Relaxed structures: Pm-3m PrHg(110) on Fm-3m Cu(110)

4 cells of PrHg(110) on 9 of Cu(110), with [001] along [1-1-4]; the film is strained by −1.0% and −1.0% in the plane and +1.3% along its normal. The learned potential PET-MAD placed the film on the substrate, for up to three pairs of terminations. DFT then relaxed up to 6 Å on each side of the interface, with the rest of the substrate held and the rest of the film rigid, and the same atoms of each slab alone.

The interface (90 Cu, 20 Hg and 20 Pr atoms), relaxed in r2SCAN+rVV10:
130
Lattice="2.5239 7.1388 0 -10.0957 3.5694 0 0 0 38.4" pbc="T T F"
Cu -3.782 1.783 6.86
Cu -1.258 1.783 6.86
Cu -8.83 5.352 6.86
Cu -6.306 5.352 6.86
Cu -3.782 5.352 6.86
Cu -1.258 5.352 6.86
Cu 1.266 5.352 6.86
Cu -6.306 8.921 6.86
Cu -3.782 8.921 6.86
Cu -10.092 3.568 7.995
Cu -7.568 3.568 7.995
Cu -5.044 3.568 7.995
Cu -2.52 3.568 7.995
Cu 0.004 3.568 7.995
Cu -7.568 7.137 7.995
Cu -5.044 7.137 7.995
Cu -2.52 7.137 7.995
Cu 0.004 7.137 7.995
Cu -3.781 1.785 9.293
Cu -1.257 1.785 9.293
Cu -8.829 5.354 9.293
Cu -6.305 5.354 9.293
Cu -3.781 5.354 9.293
Cu -1.257 5.354 9.293
Cu 1.267 5.354 9.293
Cu -6.305 8.924 9.293
Cu -3.781 8.924 9.293
Cu -10.094 3.569 10.528
Cu -7.57 3.569 10.528
Cu -5.046 3.569 10.528
Cu -2.523 3.569 10.528
Cu 0.001 3.569 10.528
Cu -7.57 7.139 10.528
Cu -5.046 7.139 10.528
Cu -2.523 7.139 10.528
Cu 0.001 7.139 10.528
Cu -3.786 1.785 11.766
Cu -1.262 1.785 11.766
Cu -8.834 5.354 11.766
Cu -6.31 5.354 11.766
Cu -3.786 5.354 11.766
Cu -1.262 5.354 11.766
Cu 1.262 5.354 11.766
Cu -6.31 8.924 11.766
Cu -3.786 8.923 11.766
Cu -7.574 3.575 13.04
Cu -5.052 3.568 13.036
Cu -2.529 3.573 13.014
Cu 0.001 3.575 13.029
Cu -7.572 7.147 13.031
Cu -5.05 7.142 13.043
Cu -2.526 7.133 13.018
Cu -0.002 7.132 13.027
Cu -7.568 10.703 13.023
Cu -3.79 1.775 14.284
Cu -1.264 1.782 14.261
Cu -1.262 5.348 14.295
Cu -8.837 5.367 14.3
Cu -6.313 5.361 14.31
Cu -3.807 5.353 14.288
Cu 1.258 5.359 14.308
Cu -6.297 8.929 14.303
Cu -3.791 8.93 14.306
Cu -10.089 3.569 15.513
Cu -2.54 3.566 15.489
Cu -2.55 7.111 15.49
Cu -7.559 7.175 15.527
Cu -7.567 3.604 15.568
Cu -5.067 3.553 15.558
Cu 0.008 3.593 15.556
Cu -5.051 7.15 15.584
Cu -0.016 7.109 15.558
Cu -1.267 1.779 16.691
Cu -3.863 1.707 16.794
Cu -3.806 5.265 16.834
Cu -8.789 5.438 16.837
Cu -1.282 5.295 16.86
Cu -6.286 5.386 16.853
Cu 1.26 5.405 16.895
Cu -3.819 8.931 16.86
Cu -6.293 9.027 16.863
Cu -2.551 3.313 17.919
Cu -2.587 7.029 17.893
Cu -0.026 0.225 17.96
Cu -7.5 7.26 17.953
Cu -5.058 3.529 18.067
Cu -0.041 3.552 18.083
Cu -7.545 3.666 18.075
Cu -5.028 7.152 18.097
Cu -0.042 7.166 18.087
Hg -1.356 1.746 19.91
Pr -3.065 4.896 20.014
Hg 0.116 5.382 20.087
Pr -6.758 9.438 20.052
Pr -8.375 5.921 20.2
Pr -1.975 8.415 20.182
Hg -6.23 3.762 20.471
Hg -5.255 6.912 20.662
Pr -0.821 3.612 22.771
Pr 0.855 7.067 22.763
Hg -2.393 6.461 22.962
Hg -7.627 7.774 22.956
Pr -4.612 8.978 23.049
Hg -3.791 2.44 23.09
Hg -8.773 4.634 23.11
Pr -5.41 5.195 23.165
Hg -1.31 1.803 25.748
Hg -6.358 3.588 25.748
Pr -3.203 4.48 25.748
Hg -0.048 5.373 25.748
Pr -8.251 6.265 25.748
Hg -5.096 7.157 25.748
Pr -1.941 8.05 25.748
Pr -6.989 9.834 25.748
Pr -0.673 3.588 28.466
Pr -5.721 5.372 28.466
Pr 0.589 7.157 28.466
Pr -4.459 8.942 28.466
Hg -3.826 2.7 28.774
Hg -8.873 4.485 28.774
Hg -2.564 6.269 28.774
Hg -7.611 8.054 28.774
Hg -1.306 1.809 31.201
Hg -6.354 3.593 31.201
Hg -0.044 5.378 31.201
Hg -5.092 7.163 31.201
Pr -3.198 4.486 31.469
Pr -8.246 6.27 31.469
Pr -1.937 8.055 31.469
Pr -6.984 9.84 31.469

The strained slab of Pm-3m PrHg(110) alone (20 Hg and 20 Pr atoms), relaxed in r2SCAN+rVV10:
40
Lattice="2.5239 7.1388 0 -10.0957 3.5694 0 0 0 25.6" pbc="T T F"
Pr -8.237 6.258 7.305
Pr -1.929 8.043 7.306
Hg -1.251 1.713 7.439
Hg -6.254 3.619 7.438
Hg 0.055 5.403 7.437
Hg -5.037 7.067 7.44
Pr -3.065 4.43 7.481
Pr -6.851 9.785 7.48
Hg -3.748 2.475 9.964
Hg -8.679 4.596 9.963
Hg -2.369 6.38 9.964
Hg -7.535 7.829 9.963
Pr -0.653 3.577 10.097
Pr -5.492 5.287 10.082
Pr 0.817 7.071 10.08
Pr -4.439 8.931 10.096
Hg -1.213 1.767 12.791
Hg -6.261 3.552 12.791
Pr -3.106 4.444 12.791
Hg 0.049 5.336 12.791
Pr -8.154 6.229 12.791
Hg -4.999 7.121 12.791
Pr -1.844 8.013 12.791
Pr -6.892 9.798 12.791
Pr -0.576 3.551 15.51
Pr -5.624 5.336 15.51
Pr 0.686 7.12 15.51
Pr -4.362 8.905 15.51
Hg -3.728 2.663 15.817
Hg -8.776 4.448 15.817
Hg -2.466 6.233 15.817
Hg -7.514 8.018 15.817
Hg -1.209 1.772 18.245
Hg -6.257 3.557 18.245
Hg 0.053 5.342 18.245
Hg -4.995 7.126 18.245
Pr -3.101 4.449 18.512
Pr -8.149 6.234 18.512
Pr -1.839 8.019 18.512
Pr -6.887 9.803 18.512
